Relaxed structures: amorphous SiO2/HfO2 with an oxide layer of 50% Ga and 50% Ho

Each slab has the added oxide between SiO2 below and HfO2 above. Learned potentials melted, quenched and relaxed it. DFT then relaxed only its middle, for up to 12 steps.

A slab (Ga4Hf24Ho4O108Si24), relaxed in r2SCAN:
164
Lattice="10.5 0 0 0 10.5 0 0 0 29" pbc="T T F"
O 6.786 10.088 5.317
O 1.712 0.873 5.446
O 9.535 0.22 5.522
O 4.285 0.281 5.511
O 4.627 8.132 5.577
O 4.343 5.45 5.824
O 7.779 2.079 5.877
O 3.583 2.873 5.869
O 2.183 6.984 5.892
Si 5.308 9.598 5.928
Si 8.001 0.454 6.055
Si 3.167 1.306 6.078
O 9.868 6.897 6.202
Si 0.483 0.132 6.257
Si 3.774 6.914 6.288
O 8.024 4.979 6.468
O 0.832 9.074 6.531
Si 4.42 4.039 6.652
Si 0.841 7.464 6.68
Si 7.532 3.424 6.8
O 5.934 3.531 6.859
Si 8.569 6.41 7.091
O 7.524 7.674 7.333
O 5.565 9.463 7.525
O 7.997 10.326 7.584
O 0.487 0.898 7.704
O 3.092 1.121 7.683
O 3.866 6.94 7.933
Si 7.041 9.083 8.086
O 8.294 2.97 8.152
O 3.903 4.361 8.166
O 1.005 6.893 8.204
Si 1.804 0.98 8.649
O 9.058 6.115 8.601
Si 3.947 5.738 9.039
Si 10.311 6.873 9.311
O 1.724 2.365 9.445
Si 8.482 2.962 9.739
O 6.899 9.056 9.702
O 5.367 5.727 9.782
O 1.934 10.297 9.758
O 9.905 8.34 9.857
O 9.713 1.975 10.096
O 2.77 5.792 10.212
O 7.107 2.517 10.476
O 8.738 4.36 10.544
Si 0.68 2.351 10.654
O 0.135 6.136 10.694
O 0.744 3.808 11.236
Si 7.069 9.55 11.243
Si 10.015 4.853 11.415
O 8.649 9.877 11.44
Si 1.865 10.328 11.391
Si 9.797 8.727 11.456
Ho 5.853 4.77 11.587
O 6.345 0.443 11.684
O 1.26 1.335 11.791
O 3.614 3.825 11.784
Si 2.964 5.326 11.773
O 0.771 9.261 11.902
Si 7.104 1.842 11.978
O 3.256 10.329 12.166
O 6.446 8.518 12.333
O 4.198 6.239 12.385
O 9.285 7.663 12.534
O 8.613 1.833 12.625
O 6.202 2.841 12.857
O 7.149 5.62 12.916
O 9.85 4.811 12.996
O 1.849 5.499 12.991
Ho 3.055 2.308 13.218
Ga 7.613 7.287 13.211
Ho 4.359 9.105 13.618
Si 0.721 4.665 13.918
O 1.364 3.198 14.148
Si 8.762 1.611 14.252
Ga 4.056 6.092 14.277
O 7.738 0.392 14.545
O 2.999 7.61 14.541
O 4.574 1.694 14.579
O 4.385 4.347 14.574
O 5.55 7.155 14.595
O 8.267 3.012 14.904
Hf 6.025 3.215 14.935
O 7.805 8.118 15.013
O 2.999 10.236 15.014
O 10.056 1.03 15.074
O 0.127 5.243 15.303
O 5.476 9.457 15.64
Si 6.282 8.028 15.718
Hf 8.928 9.723 15.692
O 6.809 4.672 16.102
Hf 2.155 8.619 16.105
O 0.3 9.25 16.123
Hf 4.36 0.711 16.323
Hf 9.09 4.364 16.298
O 6.081 1.884 16.516
Ho 1.07 1.404 16.849
O 3.166 2.269 17.227
O 6.395 7.529 17.231
O 10.42 3.167 17.262
O 2.57 7.206 17.378
O 2.749 10.132 17.448
O 8.614 5.887 17.487
O 8.214 9.999 17.471
O 7.994 3.262 17.951
Hf 6.536 4.916 18.086
O 5.412 0.113 18.328
Ga 6.66 1.726 18.29
O 4.64 5.39 18.323
Ga 6.291 8.866 18.519
O 10.449 1.034 18.776
O 5.55 3.114 18.881
Hf 3.576 3.23 19.081
Hf 3.347 6.703 19.11
O 10.158 8.216 19.076
Hf 9.517 2.888 19.194
Hf 9.285 6.398 19.313
O 4.726 8.281 19.252
Hf 9.247 9.909 19.276
Hf 3.522 9.985 19.322
O 10.243 4.725 19.503
O 7.877 1.31 19.655
O 2.787 1.436 19.726
O 2.525 4.858 19.699
O 7.632 8.555 19.708
O 7.529 5.28 19.767
O 2.325 8.482 19.797
O 3.666 3.165 21.375
O 8.917 3.161 21.371
O 3.667 6.664 21.374
O 8.916 6.66 21.372
O 3.666 10.162 21.374
O 8.915 10.16 21.372
O 1.138 3.161 21.57
O 6.388 3.16 21.569
O 1.138 6.663 21.569
O 6.387 6.66 21.567
O 1.138 10.163 21.57
O 6.387 10.161 21.567
Hf 2.25 1.412 21.858
Hf 7.5 1.411 21.854
Hf 2.251 4.914 21.858
Hf 7.501 4.911 21.854
Hf 2.252 8.413 21.857
Hf 7.5 8.412 21.855
Hf 4.915 3.161 22.959
Hf 10.163 3.16 22.958
Hf 4.914 6.66 22.958
Hf 10.163 6.66 22.957
Hf 4.915 10.16 22.959
Hf 10.165 10.16 22.959
O 3.617 1.414 23.332
O 8.866 1.414 23.329
O 3.617 4.917 23.334
O 8.867 4.912 23.33
O 3.617 8.414 23.333
O 8.867 8.412 23.33
O 0.809 1.41 23.382
O 6.059 1.411 23.38
O 0.807 4.911 23.38
O 6.059 4.91 23.38
O 0.809 8.411 23.382
O 6.06 8.41 23.378

A slab (Ga4Hf24Ho4O108Si24), relaxed in r2SCAN:
164
Lattice="10.5 0 0 0 10.5 0 0 0 29" pbc="T T F"
O 7.659 10.104 5.348
O 9.969 1.146 5.445
O 10.209 9.089 5.358
O 5.078 9.391 5.423
O 5.818 1.536 5.463
O 4.571 6.675 5.539
O 2.568 8.235 5.558
O 1.618 2.688 5.708
Si 6.171 0 5.924
O 4.926 4.071 5.91
O 2.42 5.132 5.949
Si 9.177 10.267 5.878
Si 4.148 8.184 6.012
O 7.561 3.459 6.098
Si 1.2 8.951 6.072
O 1.77 10.483 6.084
Si 0.911 1.338 6.214
Si 6.017 2.934 6.302
Si 4.015 5.354 6.327
Si 1.333 4.062 6.543
O 10.188 4.301 6.55
Si 8.727 3.839 7.187
O 0.701 8.116 7.376
O 9.097 10.41 7.518
O 6.209 0.022 7.554
O 4.386 8.223 7.635
O 0.667 1.459 7.814
O 5.759 2.565 7.873
O 4.184 5.686 7.936
O 8.077 5.046 8.048
O 1.819 3.884 8.065
O 8.884 2.545 8.16
Si 9.695 1.157 8.404
Si 5.887 1.155 8.664
Si 4.749 7.035 8.695
O 1.532 6.283 8.943
O 6.361 6.863 8.905
Si 0.97 7.788 8.911
Si 7.152 5.479 9.347
Si 1.583 4.749 9.436
O 2.249 8.693 9.39
O 4.551 0.82 9.534
O 7.072 1.25 9.776
O 5.752 4.702 9.839
O 9.878 0.639 9.909
O 10.255 7.997 9.907
O 4.056 6.92 10.234
O 2.962 4.492 10.272
O 0.242 4.587 10.348
O 8.204 5.501 10.558
Si 4.406 5.041 10.688
Si 2.978 8.226 10.756
Si 4.346 0.423 11.112
O 3.969 9.35 11.207
Si 7.025 1.403 11.421
Si 9.585 5.184 11.411
Si 9.884 0.44 11.523
Si 0.134 7.976 11.508
O 3.217 1.381 11.744
O 1.777 7.754 11.712
O 5.762 0.479 11.889
O 6.726 2.89 11.873
O 8.412 0.849 12.029
O 10.122 9.396 12.028
O 0.597 1.3 12.111
O 9.981 6.642 12.072
O 4.665 4.929 12.216
O 9.435 4.222 12.645
Si 2.03 1.24 12.886
Ga 5.89 3.878 13.105
O 2.234 10.304 13.568
O 2.047 2.483 13.926
O 7.083 4.992 13.887
O 4.368 8.239 13.916
O 3.071 5.691 14.191
Ga 8.907 4.405 14.406
O 4.816 3.188 14.499
Ga 3.076 3.905 14.564
Si 3.595 7.108 14.73
O 9.843 3.014 15.089
Ga 2.51 9.715 15.25
O 6.681 0.619 15.365
Ho 5.849 9.167 15.441
O 7.264 7.573 15.479
O 2.392 7.859 15.627
Hf 6.553 5.74 15.734
O 8.725 5.486 15.925
O 4.643 6.847 16.017
Hf 5.801 2.131 16.148
Hf 0.79 2.283 16.134
O 1.473 0.408 16.204
O 2.331 3.666 16.223
O 6.867 3.738 16.17
O 4.031 10.138 16.306
Ho 8.481 7.423 17.345
O 9.813 2.059 17.616
O 4.339 2.183 17.616
Hf 3.159 7.12 17.659
O 6.876 9.141 17.722
O 6.891 5.833 17.774
O 6.944 1.95 17.924
Ho 8.391 4.017 17.93
O 4.336 5.368 17.948
Hf 3.021 0.397 18
O 1.852 5.631 18.006
O 9.801 8.974 18.026
O 1.825 2.109 18.084
O 2.261 8.981 18.113
Ho 8.425 0.292 18.169
Hf 3.074 3.849 18.287
O 9.478 5.977 18.514
O 4.5 7.605 19.074
O 4.597 0.199 19.25
Hf 5.754 5.569 19.441
Hf 5.688 2.035 19.487
Hf 0.371 2.071 19.536
Hf 5.892 9.025 19.491
Hf 0.676 9.191 19.461
O 9.829 3.743 19.633
Hf 0.509 5.489 19.553
O 4.512 3.677 19.739
O 9.856 0.367 19.764
O 7.013 3.92 19.818
O 1.893 0.341 19.892
O 7.052 0.305 19.982
O 1.843 3.843 19.96
O 1.403 7.337 20.001
O 6.959 7.318 20
O 0.605 2.082 21.617
O 5.855 2.084 21.622
O 0.61 5.585 21.62
O 5.858 5.582 21.621
O 0.608 9.086 21.62
O 5.858 9.085 21.622
O 3.133 2.084 21.82
O 8.384 2.083 21.817
O 3.137 5.582 21.818
O 8.386 5.583 21.815
O 3.136 9.084 21.818
O 8.385 9.083 21.824
Hf 2.022 0.332 22.103
Hf 7.273 0.333 22.107
Hf 2.023 3.833 22.104
Hf 7.272 3.833 22.104
Hf 2.025 7.333 22.104
Hf 7.274 7.332 22.106
Hf 4.608 2.083 23.209
Hf 9.86 2.082 23.205
Hf 4.61 5.581 23.208
Hf 9.859 5.582 23.205
Hf 4.61 9.083 23.207
Hf 9.862 9.082 23.209
O 0.658 0.334 23.577
O 3.465 0.333 23.631
O 5.906 0.334 23.579
O 8.716 0.335 23.633
O 0.655 3.832 23.575
O 3.463 3.833 23.633
O 5.905 3.832 23.578
O 8.714 3.833 23.628
O 0.657 7.334 23.576
O 3.466 7.334 23.63
O 5.907 7.331 23.578
O 8.716 7.33 23.632

A slab (Ga4Hf24Ho4O108Si24), relaxed in r2SCAN:
164
Lattice="10.5 0 0 0 10.5 0 0 0 29" pbc="T T F"
O 7.376 3.233 5.046
O 6.539 0.26 5.454
Si 7.037 1.801 5.831
O 9.09 5.178 5.946
O 6.461 5.6 6
Si 7.638 4.477 6.087
O 8.537 1.467 6.359
O 10.352 9.984 6.415
O 4.227 7.091 6.459
O 6.605 8.215 6.518
O 0.634 2.072 6.639
O 5.668 2.308 6.571
O 10.481 7.232 6.674
Si 6.073 9.755 6.67
Si 5.798 6.813 6.829
O 4.453 9.65 6.807
Si 9.944 0.983 6.945
O 2.06 8.692 6.941
O 3.15 3.108 7.036
O 0.946 4.693 7.047
Si 10.15 5.696 7.071
Si 0.469 8.68 7.191
Si 3.575 8.362 7.277
Si 1.544 3.213 7.377
O 7.687 3.846 7.585
Si 4.573 2.698 7.696
O 6.627 10.364 8.086
O 5.784 6.479 8.436
O 9.738 0.863 8.546
O 5.279 3.87 8.611
O 9.519 5.755 8.564
O 4.537 1.378 8.652
O 0.088 8.867 8.773
O 3.736 7.984 8.866
O 1.504 2.949 8.964
Si 6.876 3.673 8.969
Si 5.978 0.838 9.218
O 6.985 2.12 9.423
Si 4.6 6.801 9.533
Si 0.077 10.325 9.461
O 1.567 0.405 9.608
O 3.435 5.713 9.901
O 7.412 4.759 9.997
Si 8.864 5.505 10.028
Si 1.766 1.914 10.212
O 6.035 0.192 10.728
O 9.785 4.47 10.819
O 1.089 6.921 10.763
O 8.676 6.906 10.787
O 5.163 7.393 10.932
O 10.014 9.986 10.93
O 3.118 1.758 11.108
Si 2.312 5.91 11.091
O 0.538 2.229 11.23
O 1.806 4.442 11.488
Ga 10.129 7.677 11.452
Si 0.351 3.76 11.783
O 3.451 9.166 12.09
Ga 3.467 0.432 12.243
Si 6.635 0.462 12.239
Si 4.203 7.724 12.218
O 3.089 6.564 12.352
O 8.24 0.477 12.507
Si 9.671 10.184 12.523
O 5.893 1.817 12.8
O 9.706 8.623 12.937
O 6.069 9.72 13.099
O 10.457 3.862 13.297
O 0.278 0.476 13.423
O 5.08 7.504 13.56
O 3.769 0.909 13.98
Si 5.177 1.685 14.308
Si 5.833 8.695 14.328
Si 0.24 0.795 15.043
O 7.216 8.265 15.063
O 6.207 0.856 15.171
O 4.751 3.05 15.174
O 7.695 4.618 15.189
Ho 9.994 4.28 15.276
O 9.665 6.503 15.29
O 9.725 2.008 15.358
Ga 7.813 6.488 15.457
O 1.696 1.161 15.714
O 4.903 9.009 15.668
O 1.751 4.52 15.817
O 10.073 9.976 15.752
O 5.95 6.257 16.131
Ho 8.044 0.771 16.168
O 2.097 7.782 16.215
Hf 2.844 2.902 16.416
Hf 6.149 4.232 16.372
Ho 3.005 9.803 16.549
Ho 10.336 7.938 16.668
Ga 2.385 6.035 16.764
O 7.207 2.607 17.036
Hf 6.044 8.07 17.169
O 3.783 1.301 17.318
O 3.933 4.555 17.263
O 8.012 7.11 17.337
O 7.326 9.711 17.484
O 9.768 4.142 17.596
O 1.002 6.264 18.052
O 1.151 9.816 18.133
O 9.047 1.161 18.191
O 1.686 2.92 18.16
O 7.074 4.763 18.286
O 4.572 6.873 18.276
O 4.461 9.492 18.375
Hf 8.428 3.179 18.55
Hf 0.622 1.316 18.953
Hf 4.433 1.04 19.184
O 5 2.915 19.196
Hf 0.757 4.585 19.243
Hf 7.898 6.487 19.245
O 9.4 8.163 19.198
Hf 4.534 4.801 19.283
Hf 7.999 9.914 19.336
O 6.69 8.216 19.396
O 10.133 2.841 19.789
Hf 4.507 8.082 19.843
Hf 0.777 8.734 19.753
O 2.681 5.153 19.942
O 6.3 0.438 19.966
O 2.563 0.767 19.97
O 9.587 5.573 19.986
O 2.586 8.014 20.042
O 9.955 0.002 20.106
O 6.028 5.924 20.14
O 7.949 4.29 21.647
O 0.946 9.536 21.649
O 4.455 9.537 21.648
O 7.945 9.538 21.65
O 0.952 4.285 21.653
O 4.446 4.285 21.651
O 0.948 1.561 21.849
O 4.451 1.561 21.843
O 7.949 1.566 21.834
O 0.951 6.811 21.845
O 4.449 6.813 21.841
O 7.948 6.813 21.842
Hf 2.698 0.448 22.133
Hf 6.201 0.446 22.132
Hf 9.696 0.448 22.133
Hf 2.699 5.696 22.137
Hf 6.198 5.697 22.132
Hf 9.698 5.699 22.133
Hf 0.949 3.034 23.237
Hf 4.45 3.03 23.234
Hf 7.949 3.032 23.229
Hf 0.949 8.282 23.233
Hf 4.45 8.282 23.232
Hf 7.948 8.283 23.234
O 2.698 4.324 23.611
O 6.197 4.323 23.603
O 9.697 4.326 23.604
O 2.699 9.575 23.601
O 6.198 9.574 23.608
O 9.693 9.575 23.605
O 2.7 1.883 23.66
O 6.203 1.881 23.657
O 9.694 1.884 23.66
O 2.7 7.134 23.66
O 6.197 7.132 23.659
O 9.698 7.134 23.659

A slab (Ga4Hf24Ho4O108Si24), relaxed in r2SCAN:
164
Lattice="10.5 0 0 0 10.5 0 0 0 29" pbc="T T F"
O 6.931 1.698 5.275
O 6.355 4.455 5.505
O 7.755 9.486 5.499
O 8.863 3.273 5.624
O 6.727 7.056 5.774
Si 7.271 3.165 5.919
O 9.401 7.14 5.862
Si 6.895 0.259 6.077
O 0.881 2.665 6.112
O 5.298 10.439 6.079
O 4.234 6.1 6.189
Si 8.002 7.991 6.161
Si 5.842 5.8 6.32
O 1.516 6.285 6.328
O 3.029 1.208 6.697
O 3.01 3.944 6.719
Si 10.006 3.238 6.761
Si 2.876 5.554 6.913
Si 10.464 6.344 6.868
Si 2.219 2.569 7.031
O 10.113 4.796 7.207
Si 4.367 0.51 7.282
O 7.133 3.147 7.532
O 7.339 0.576 7.635
O 8.03 8.326 7.745
O 6.109 5.636 7.907
O 9.803 2.257 8.08
O 5.075 1.674 8.185
O 4.183 9.731 8.244
O 10.271 7.116 8.292
Si 6.678 1.872 8.402
O 2.779 5.827 8.512
O 1.797 2.549 8.611
Si 8.895 7.682 8.95
O 5.8 7.919 9.16
Si 0.345 2.342 9.33
Si 6.419 6.433 9.284
O 8.016 6.442 9.501
Si 4.565 8.861 9.578
O 7.133 2.037 9.898
Si 2.675 6.384 9.991
O 3.362 7.862 10.065
O 10.281 3.58 10.213
O 9.19 8.647 10.21
O 0.448 1.088 10.357
O 5.846 5.799 10.64
O 1.207 6.444 10.638
O 3.35 5.154 10.807
O 5.044 9.775 10.844
O 5.354 3.389 11.325
Si 6.746 2.565 11.38
Si 4.798 4.884 11.43
Si 9.584 3.66 11.68
O 7.971 3.53 11.784
Si 9.256 8.726 11.845
Si 0.213 0.952 11.978
Si 0.556 6.305 12.108
Si 5.268 0.164 12.181
O 6.566 1.159 12.17
O 9.975 5.123 12.206
O 9.678 10.249 12.227
O 4.014 1.186 12.286
O 10.461 7.767 12.425
O 10.15 2.38 12.513
O 7.916 8.291 12.597
O 1.593 0.64 12.776
O 4.515 5.389 12.962
O 1.668 5.913 13.251
Si 2.851 1.52 13.367
O 2.513 3.071 13.636
O 3.442 7.76 13.558
O 5.481 9.903 13.612
Si 3.22 6.174 13.664
O 5.872 3.189 14.096
Ga 7.915 7.519 14.271
Ga 5.026 8.291 14.412
O 8.98 6.149 14.641
O 6.153 6.841 14.593
O 3.353 0.892 14.776
Hf 5.631 4.745 15.146
O 3.391 5.483 15.138
O 0.279 0.319 15.206
Ho 5.572 1.418 15.226
Ho 2.068 9.594 15.22
Ga 2.612 3.707 15.346
O 7.986 8.866 15.572
O 7.663 1.449 15.914
Ho 0.072 6.044 15.858
O 4.109 8.751 15.904
Hf 9.107 0.027 16.011
O 0.76 8.046 15.97
O 4.253 3.306 16.177
O 1.07 3.935 16.303
O 6.95 4.173 16.425
O 2.32 9.823 17.464
O 5.725 1.519 17.63
O 9.505 1.448 17.669
Hf 7.586 2.709 17.664
O 9.51 6.635 17.662
O 5.632 6.8 17.686
O 9.517 9.396 17.686
Ho 7.657 8.05 17.782
Ga 0.836 8.555 17.818
O 5.937 9.408 17.759
O 2.309 7.25 17.935
Hf 4.172 8.359 17.86
O 2.397 2.042 17.979
Hf 0.507 2.893 18.043
Hf 4.303 2.89 18.235
O 9.122 3.897 18.321
O 6.151 3.789 18.85
O 3.785 4.689 18.868
O 0.899 4.519 19.132
Hf 5.979 0.184 19.311
Hf 2.368 0.379 19.279
Hf 9.523 5.619 19.334
Hf 5.702 5.669 19.316
Hf 9.397 0.174 19.379
Hf 2.317 5.957 19.417
O 4.065 9.714 19.418
O 7.708 9.527 19.548
O 0.729 9.631 19.465
O 7.637 1.593 19.633
O 7.614 6.521 19.655
O 0.555 1.691 19.799
O 4.173 1.689 19.854
O 0.528 6.914 19.903
O 4.139 6.996 19.863
O 2.362 0.481 21.483
O 5.865 0.482 21.483
O 9.36 0.476 21.48
O 2.356 5.73 21.481
O 5.863 5.732 21.478
O 9.365 5.725 21.479
O 2.363 3.006 21.672
O 5.862 3.008 21.669
O 9.362 3.001 21.675
O 2.362 8.256 21.672
O 5.862 8.258 21.67
O 9.364 8.253 21.672
Hf 0.612 1.888 21.964
Hf 4.112 1.891 21.964
Hf 7.611 1.888 21.965
Hf 0.612 7.136 21.965
Hf 4.111 7.142 21.962
Hf 7.611 7.14 21.96
Hf 2.362 4.474 23.063
Hf 5.862 4.475 23.06
Hf 9.362 4.473 23.064
Hf 2.362 9.723 23.065
Hf 5.863 9.725 23.063
Hf 9.362 9.722 23.063
O 0.61 0.513 23.435
O 4.112 0.516 23.435
O 7.612 0.515 23.439
O 0.609 5.764 23.44
O 4.11 5.766 23.431
O 7.611 5.767 23.431
O 0.613 3.323 23.49
O 4.113 3.325 23.489
O 7.609 3.326 23.49
O 0.613 8.572 23.491
O 4.113 8.574 23.491
O 7.611 8.574 23.487

A slab (Ga4Hf24Ho4O108Si24), relaxed in r2SCAN:
164
Lattice="10.5 0 0 0 10.5 0 0 0 29" pbc="T T F"
O 0.493 5.216 5.266
O 2.573 7.153 5.454
O 10.473 7.84 5.709
O 10.097 2.412 5.869
Si 1.056 6.641 5.891
O 5.292 7.533 5.973
O 3.752 9.564 6.006
O 7.954 8.522 6.119
Si 0.107 3.94 6.258
O 7.368 5.939 6.334
Si 3.743 7.962 6.306
O 5.491 1.182 6.472
Si 6.806 7.455 6.589
O 10.063 10.273 6.596
O 2.925 1.389 6.745
Si 9.496 8.738 6.661
Si 4.159 0.345 6.898
O 8.011 1.134 7.006
Si 9.605 1.288 6.978
O 1.523 3.655 6.962
O 6.892 3.44 7.126
O 9.396 4.462 7.196
Si 6.64 1.864 7.403
Si 7.82 4.749 7.359
O 1.114 6.364 7.483
Si 2.595 2.684 7.635
O 3.295 7.754 7.87
O 3.906 3.559 7.955
O 6.683 7.696 8.201
O 9.544 8.254 8.222
O 5.128 5.672 8.423
O 4.412 10.347 8.434
O 10.08 1.79 8.472
Si 2.109 6.927 8.615
O 7.615 5.301 8.877
O 6.284 1.548 8.969
O 2.072 2.208 9.072
Si 4.027 4.717 9.076
Si 6.416 6.373 9.085
O 2.725 5.63 9.385
O 1.254 7.866 9.634
Si 5.352 0.42 9.682
Si 0.556 2.171 9.723
Si 10.15 8.201 9.693
O 10.419 3.538 10.398
O 4.596 3.983 10.408
O 6.142 9.664 10.4
O 6.009 6.913 10.507
O 9.403 6.998 10.466
O 9.763 9.546 10.462
O 0.627 1.112 10.919
O 4.679 1.296 10.88
Si 6.192 8.311 11.302
Si 4.479 2.785 11.516
Si 10.196 0.026 11.691
Si 10.248 4.333 11.804
O 0.963 5.399 11.951
Si 8.816 6.866 11.967
O 8.845 5.18 12.096
O 7.541 7.892 12.13
O 3.111 2.937 12.288
O 4.898 8.357 12.272
O 8.955 0.699 12.475
O 5.722 3.12 12.667
O 0.595 9.633 12.737
O 5.33 5.81 12.869
O 0.155 3.278 13.039
O 2.856 6.757 12.981
Ga 1.008 6.942 13.043
O 9.778 7.443 13.126
Si 4.408 7.122 13.181
Ho 2.272 4.367 13.552
Si 5.564 4.41 13.694
Ho 7.491 1.244 13.982
O 5.838 0.008 14.06
Ga 10.401 9.84 14.409
Si 0.039 2.57 14.556
O 4.195 4.377 14.595
O 0.964 6.025 14.678
O 4.657 7.574 14.744
O 0.472 1.048 14.766
O 6.72 4.579 14.803
O 9.083 3.003 15.076
Ga 5.046 9.378 15.136
O 8.667 10.012 15.054
O 1.328 3.31 15.306
O 0.976 8.813 15.628
Ho 8.454 4.941 16.164
Ho 4.872 5.779 16.221
O 7.066 1.477 16.28
O 3.587 9.746 16.33
Hf 1.14 6.857 16.433
O 6.25 9.219 16.711
O 2.574 5.35 16.914
O 6.865 6.339 16.904
Hf 8.03 10.278 16.891
O 9.828 6.787 17.116
Hf 1.699 10.015 17.185
Hf 1.721 3.541 17.285
O 10.115 0.103 17.466
O 5.094 4.043 17.582
O 10.468 4.277 17.572
O 2.054 1.463 17.666
O 4.477 7.443 17.781
Ga 4.812 9.698 17.821
Hf 6.438 2.482 17.913
O 4.888 1.056 17.985
O 7.921 3.863 18.057
O 1.512 8.077 18.149
O 8.226 8.79 18.42
Hf 6.674 7.396 18.549
O 7.812 1.051 18.716
O 2.953 9.943 18.996
O 2.717 3.274 19.144
Hf 9.88 7.745 19.055
Hf 9.658 0.845 19.309
Hf 3.509 1.417 19.323
Hf 9.401 4.562 19.311
O 8.278 6.343 19.31
Hf 4.229 4.627 19.361
Hf 3.415 7.834 19.422
O 5.416 9.047 19.512
O 10.375 2.645 19.748
O 2.875 6.023 19.689
O 5.292 2.706 19.809
O 0.211 6.041 19.805
O 5.584 6.123 19.814
O 0.074 9.599 19.848
O 4.187 0.868 21.425
O 9.438 0.865 21.421
O 4.187 4.372 21.427
O 9.439 4.367 21.417
O 4.187 7.868 21.427
O 9.436 7.866 21.418
O 1.467 0.865 21.624
O 6.717 0.864 21.611
O 1.468 4.363 21.621
O 6.718 4.365 21.612
O 1.468 7.867 21.622
O 6.714 7.862 21.619
Hf 0.355 2.614 21.906
Hf 5.602 2.614 21.902
Hf 0.355 6.115 21.903
Hf 5.6 6.112 21.91
Hf 0.354 9.614 21.906
Hf 5.602 9.615 21.905
Hf 2.941 0.865 23.012
Hf 8.188 0.862 23.003
Hf 2.94 4.364 23.013
Hf 8.19 4.362 23.002
Hf 2.94 7.865 23.014
Hf 8.191 7.861 23.004
O 1.795 2.615 23.438
O 4.237 2.618 23.379
O 7.044 2.612 23.426
O 9.486 2.617 23.377
O 1.794 6.115 23.433
O 4.237 6.115 23.389
O 7.045 6.11 23.432
O 9.486 6.112 23.374
O 1.796 9.615 23.437
O 4.239 9.617 23.383
O 7.046 9.616 23.427
O 9.487 9.611 23.377

A slab (Ga4Hf24Ho4O108Si24), relaxed in r2SCAN:
164
Lattice="10.5 0 0 0 10.5 0 0 0 29" pbc="T T F"
O 1.396 0.926 5.309
O 4.021 1.155 5.351
O 2.792 8.955 5.356
O 6.609 2.054 5.505
O 0.823 3.657 5.615
Si 2.76 0.124 5.77
O 9.337 1.757 5.757
O 4.261 6.503 5.806
O 4.731 3.863 5.88
Si 0.438 2.083 6
Si 5.057 2.26 6.037
O 1.676 6.366 6.204
Si 2.963 7.455 6.187
O 9.622 5.495 6.416
Si 7.914 2.068 6.51
Si 0.707 5.04 6.553
Si 5.08 5.308 6.605
O 6.716 5.609 6.617
O 8.079 3.522 7.214
Si 8.201 5.135 7.186
O 2.84 0.066 7.389
O 0.707 1.94 7.582
O 7.493 1.018 7.701
O 5.08 1.998 7.65
O 3.342 8.028 7.664
O 5.368 9.921 7.964
O 1.086 4.467 8.066
O 4.499 5.243 8.134
Si 3.788 9.513 8.157
Si 6.01 0.874 8.38
O 8.447 5.785 8.643
Si 0.792 3.009 8.784
O 9.62 8.254 9.315
O 2.203 2.446 9.364
O 3.598 9.377 9.746
Si 4.526 5.204 9.769
Si 9.057 6.77 9.751
O 6.174 1.004 9.981
O 10.292 3.312 10.042
O 5.987 4.533 10.105
O 4.271 6.732 10.289
O 0.094 0.326 10.526
O 10.194 5.899 10.497
O 3.425 4.294 10.592
Si 10.021 9.289 10.553
Si 4.307 8.291 10.727
Si 2.883 2.749 10.782
O 7.837 6.983 10.799
O 5.878 8.683 10.872
O 4.103 1.814 11.211
Si 9.912 4.455 11.174
O 0.81 8.497 11.152
O 8.586 9.374 11.369
Si 5.628 1.371 11.485
Si 6.716 4.23 11.529
O 8.345 4.25 11.526
Si 7.332 8.325 11.531
O 1.688 2.309 11.813
Si 0.598 1.08 11.939
O 6.464 2.679 12.035
O 3.423 8.591 12.069
Si 1.822 8.832 12.377
O 6.107 5.298 12.525
O 5.729 0.25 12.628
O 0.17 4.542 12.612
O 9.811 1.593 12.709
O 1.443 10.396 12.797
O 7.022 8.119 13.108
O 1.471 7.731 13.469
Ga 5.713 9.292 13.76
Ga 5.823 6.279 13.962
Si 0.748 4.556 14.135
O 2.359 4.745 14.246
Ho 8.631 2.396 14.279
O 4.884 7.72 14.541
O 0.334 3.136 14.795
O 3.395 2.382 14.986
O 4.921 4.755 14.97
O 0.116 5.885 14.977
Ga 0.757 7.873 15.05
Si 3.479 3.999 15.169
O 7.245 5.987 15.162
O 9.366 0.743 15.367
O 5.861 9.98 15.431
O 6.48 2.525 15.505
Ho 1.199 1.27 15.732
O 9.528 8.142 15.655
Ga 8.944 6.313 15.765
O 1.747 9.272 15.781
O 8.626 3.961 15.953
Ho 4.878 1.208 16.213
Hf 6.58 4.329 16.294
Ho 5.341 8.123 16.708
Hf 8.926 9.877 16.657
O 3.213 4.219 16.783
O 2.719 1.121 17.306
O 7.435 8.544 17.343
O 0.434 2.475 17.544
O 5.753 5.905 17.543
O 8.77 5.951 17.576
O 0.153 10.353 17.566
Hf 2.222 9.127 17.719
O 3.448 7.455 17.799
O 4.279 9.842 17.756
O 7.596 0.497 17.879
Hf 9.343 3.807 17.883
O 0.515 4.938 18.137
O 7.263 3.678 18.19
O 0.849 7.796 18.233
Hf 2.051 3.66 18.251
O 5.173 2.075 18.376
Hf 7.259 5.966 19.13
Hf 3.807 0.829 19.166
Hf 0.28 1.045 19.234
Hf 7.091 1.802 19.239
Hf 4.234 6.237 19.176
O 9.132 2.277 19.308
Hf 10.349 6.547 19.253
Hf 7.358 9.125 19.253
O 5.898 7.612 19.428
O 2.125 2.175 19.593
O 2.582 5.069 19.621
O 8.643 7.544 19.568
O 2.07 10.088 19.62
O 5.625 4.909 19.837
O 9.012 4.923 19.779
O 9.119 10.162 19.8
O 5.804 10.476 19.811
O 0.379 0.981 21.377
O 3.889 0.981 21.379
O 7.378 0.981 21.38
O 0.383 6.232 21.376
O 3.887 6.229 21.378
O 7.381 6.231 21.378
O 0.383 3.701 21.566
O 3.885 3.7 21.568
O 7.387 3.701 21.57
O 0.379 8.952 21.58
O 3.883 8.951 21.577
O 7.377 8.95 21.578
Hf 2.135 4.815 21.855
Hf 5.635 4.817 21.855
Hf 9.135 4.815 21.856
Hf 2.131 10.063 21.861
Hf 5.631 10.068 21.866
Hf 9.127 10.064 21.863
Hf 0.381 2.228 22.96
Hf 3.883 2.229 22.961
Hf 7.383 2.229 22.963
Hf 0.38 7.474 22.966
Hf 3.881 7.475 22.966
Hf 7.378 7.475 22.967
O 2.131 0.929 23.333
O 5.632 0.933 23.342
O 9.128 0.929 23.336
O 2.131 6.176 23.332
O 5.632 6.178 23.336
O 9.132 6.178 23.334
O 2.132 3.371 23.379
O 5.634 3.375 23.381
O 9.136 3.373 23.385
O 2.131 8.618 23.389
O 5.628 8.622 23.395
O 9.127 8.619 23.39
